Relaxed point defects in C5Ta4Ca2 (P-3m1)

Each is one defect in a periodic cell, named by the atoms that it adds and removes. Nearby atoms may have rearranged, and its site needn't be the most stable one. Unless it was free, the lattice is the bulk crystal's, which may come from another functional.

One interstitial He atom (C15Ca6HeTa12), relaxed in r2SCAN with the lattice free:
34
Lattice="0.0004 0.0323 -16.9722 4.831 2.757 16.9669 -0.0004 -5.6107 16.9831" pbc="T T T"
C 0.002 0.028 -16.929
Ca 0.002 -1.82 -10.363
He 1.613 0.91 -7.896
C 0.002 -1.874 -4.979
C 1.613 0.915 -5.006
Ta 0.002 -0.012 -3.784
C 0.003 -3.728 -2.484
C 1.613 -0.938 -2.489
C 3.222 1.85 -2.495
Ta 0.002 -1.866 -1.243
Ta 1.613 0.923 -1.248
C 1.612 -2.793 0.049
C 3.223 -0.004 0.044
Ta 1.612 -0.934 1.334
Ta 3.226 1.86 1.329
C 0.002 -1.858 2.582
Ta 1.612 -2.779 3.881
Ta 3.229 0.001 3.877
C 0.004 -3.714 5.081
C 1.612 -0.921 5.077
Ca 1.612 -4.636 6.584
Ca 3.223 -1.852 6.609
Ca 1.612 -1.003 10.48
Ca 3.243 1.822 10.475
C 3.223 -1.906 11.993
Ta 1.612 -2.833 13.194
Ta 3.223 -0.044 13.189
Ta 3.223 -1.898 15.729
Ta 4.83 -0.962 18.306
C 1.612 -4.68 19.552
C 3.223 -1.89 19.554
Ta 4.827 -2.821 20.855
C 3.221 -3.746 22.053
Ca 4.812 -0.999 27.452
